Relaxed structures from a DFT study of the aqueous cleavage of the Si-N bond of Si(NH2)3-NHSiH3 (a cluster model of silicon nitride) by two HF; 3 further explicit waters, its parts already together

They can include metastable forms and fragments. Learned potentials proposed many of the starting structures.

The reactants' complex (2 F, 18 H, 4 N, 3 O and 2 Si atoms, singlet), relaxed in B3LYP-D4 in a continuum of water:
29
pbc="F F F"
N -0.115 -1.9 1.361
Si -0.607 -0.261 1.314
N -1.374 0.303 2.713
N 1.023 0.589 1.117
N -1.533 0.159 -0.038
Si -3.161 0.752 -0.113
F 1.613 1.586 -2.325
F 0.865 2.853 -0.553
O 2.848 -0.315 -0.942
O 1.084 -2.431 -1.249
O -0.246 -0.383 -2.684
H 0.658 -2.156 1.978
H -0.852 -2.601 1.443
H -1.186 -0.116 3.621
H -1.714 1.259 2.805
H 1.516 0.691 2.012
H 0.905 1.544 0.722
H -1.106 -0.011 -0.963
H -4.157 -0.246 0.359
H -3.445 1.075 -1.532
H -3.332 1.974 0.713
H 2.521 0.408 -1.533
H 1.207 2.283 -1.392
H 1.688 0.119 0.464
H 3.806 -0.196 -0.866
H 1.848 -1.818 -1.176
H 0.638 -2.336 -0.375
H 0.42 0.336 -2.615
H 0.188 -1.159 -2.265

The products' complex (2 F, 18 H, 4 N, 3 O and 2 Si atoms, singlet), relaxed in B3LYP-D4 in a continuum of water:
29
pbc="F F F"
N 1.084 -0.054 0.784
Si 0.097 1.492 1.014
N -1.458 0.462 0.394
N -0.087 2.57 -0.283
N 1.398 -0.814 -1.995
Si 0.776 0.241 -3.227
F -0.677 -2.053 1.356
F 1.486 2.288 1.585
O -1.386 -0.987 3.668
O -0.504 -2.999 -1.067
O -0.662 1.54 2.504
H 0.571 -0.904 1.118
H 1.992 -0.012 1.256
H -1.499 0.351 -0.624
H -2.335 0.913 0.674
H -0.162 2.016 3.185
H 0.54 3.359 -0.415
H 0.84 -1.659 -1.808
H 1.581 1.486 -3.239
H -0.635 0.544 -2.884
H 0.8 -0.33 -4.603
H -0.572 -2.693 -0.121
H -0.824 2.534 -0.98
H -1.203 -0.064 3.405
H -1.459 -0.497 0.79
H 2.38 -1.082 -2.086
H -0.217 -3.922 -1.014
H 1.273 -0.237 -0.239
H -1.14 -1.49 2.852

An intermediate (2 F, 18 H, 4 N, 3 O and 2 Si atoms, singlet), relaxed in B3LYP-D4 in a continuum of water:
29
pbc="F F F"
N 0.648 1.125 0.558
Si 1.336 -0.586 0.273
N 2.695 -0.679 -0.754
N 0.147 -0.701 -1.284
N 0.444 -1.835 1.063
Si 0.669 -2.394 2.684
F -2.49 -0.298 -0.678
F 2.321 -0.377 1.662
O 0.15 2.384 -1.984
O -1.986 0.738 1.617
O -2.519 1.862 -2.063
H -0.289 1.074 1.02
H 1.255 1.672 1.176
H 3.641 -0.683 -0.386
H 2.662 -0.845 -1.755
H -0.868 -0.583 -1.051
H 0.238 -1.613 -1.742
H -0.323 -2.281 0.563
H 2.007 -2.995 2.921
H -0.352 -3.45 2.919
H 0.468 -1.333 3.704
H 0.515 1.673 -0.317
H 0.366 0.001 -1.999
H 0.291 3.341 -2.033
H -0.831 2.258 -2.066
H -2.26 0.333 0.741
H -2.522 1.539 1.708
H -2.86 1.654 -2.945
H -2.556 0.999 -1.551

An intermediate (2 F, 18 H, 4 N, 3 O and 2 Si atoms, singlet), relaxed in B3LYP-D4 in a continuum of water:
29
pbc="F F F"
N -0.384 -0.298 -2.763
Si -0.151 0.283 -0.886
N 0.049 -1.413 -0.276
N -0.223 1.018 0.939
N 1.607 0.553 -1.066
Si 2.383 1.974 -1.615
F -0.425 1.895 -1.456
F -1.889 0.138 -0.746
O 0.829 -1.779 2.282
O -1.481 -1.028 3.496
O -3.285 -0.999 1.358
H 0.372 -0.921 -3.057
H -1.265 -0.799 -2.913
H -0.808 -1.966 -0.318
H 0.757 -1.942 -0.787
H 0.694 0.966 1.389
H -0.882 0.528 1.549
H 2.225 -0.194 -0.758
H 3.855 1.736 -1.6
H 2.136 3.182 -0.775
H 2.022 2.364 -3.008
H -2.645 -0.983 2.106
H -0.495 2.004 0.932
H 0.564 -1.613 1.307
H 1.564 -1.171 2.453
H -1.348 -0.16 3.905
H -0.598 -1.27 3.108
H -0.38 0.497 -3.408
H -2.799 -0.604 0.608

An intermediate (2 F, 18 H, 4 N, 3 O and 2 Si atoms, singlet), relaxed in B3LYP-D4 in a continuum of water:
29
pbc="F F F"
N 0.482 1.747 2.088
Si 0.208 0.98 0.539
N 0.837 1.644 -0.966
N 1.956 0.011 0.772
N -0.6 -0.561 0.498
Si -2.299 -0.81 0.376
F 2.219 -1.877 -1.521
F -1.303 1.784 0.335
O -0.416 -0.119 4.013
O 0.906 -0.362 -2.811
O -1.604 -1.329 -3.34
H 1.439 1.906 2.401
H -0.067 2.586 2.269
H 0.311 2.44 -1.327
H 1.829 1.88 -0.997
H 2.765 0.64 0.803
H 1.975 -0.522 1.647
H -0.05 -1.414 0.561
H -2.888 -0.322 -0.904
H -3.083 -0.189 1.474
H -2.53 -2.28 0.428
H 1.626 -1.243 -2.116
H 2.135 -0.663 0.013
H -0.114 0.539 3.329
H -0.635 -0.91 3.497
H 0.8 0.415 -2.168
H -0.004 -0.716 -2.979
H -2.24 -0.965 -2.701
H -1.656 -2.29 -3.212

An intermediate (2 F, 18 H, 4 N, 3 O and 2 Si atoms, singlet), relaxed in B3LYP-D4 in a continuum of water:
29
pbc="F F F"
N -0.356 -1.718 -0.428
Si 0.1 -0.932 1.126
N -1.689 -0.318 1.496
N 1.951 -1.503 0.878
N 0.457 0.726 0.17
Si 1.228 2.096 1.023
F -0.145 -2.326 2.065
F 0.623 -0.107 2.54
O -1.989 1.324 -0.731
O -0.949 1.124 -3.109
O 1.106 -0.724 -2.579
H 0.65 -1.211 -1.834
H -0.46 -2.73 -0.345
H -2.343 -1.104 1.549
H -2.022 0.325 0.731
H 1.993 -2.517 0.736
H 2.42 -1.085 0.068
H 0.981 0.503 -0.687
H 1.45 3.154 0.008
H 0.303 2.598 2.056
H 2.53 1.682 1.581
H -1.635 0.793 -3.707
H 2.532 -1.298 1.697
H -2.269 2.236 -0.567
H -1.761 0.188 2.383
H 0.42 -0.078 -2.863
H -1.404 1.216 -2.198
H -1.225 -1.377 -0.841
H -0.497 1.064 -0.219

An intermediate (2 F, 18 H, 4 N, 3 O and 2 Si atoms, singlet), relaxed in B3LYP-D4 in a continuum of water:
29
pbc="F F F"
N -0.726 1.565 0.786
Si -1.063 -0.203 0.526
N -3.009 -0.021 0.89
N -1.26 0.033 -1.261
N 0.86 -0.643 0.37
Si 1.699 -1.263 1.826
F -0.884 -0.48 2.232
F -1.345 -1.896 0.354
O 1.739 -1.953 -2.254
O 1.633 2.279 -0.347
O 0.999 0.663 -2.659
H 0.763 2.077 0.145
H -0.792 1.853 1.762
H -3.427 0.788 0.422
H -3.529 -0.846 0.578
H 1.455 1.251 -2.026
H -1.682 -0.769 -1.73
H 0.988 -1.304 -0.412
H 1.776 -0.191 2.836
H 1.027 -2.479 2.32
H 3.077 -1.617 1.4
H 0.143 0.431 -2.162
H -1.83 0.844 -1.508
H 2.699 -2.041 -2.156
H -3.197 0.085 1.892
H 1.342 0.209 0.052
H 2.295 2.441 0.34
H -1.343 2.186 0.26
H 1.59 -0.999 -2.474
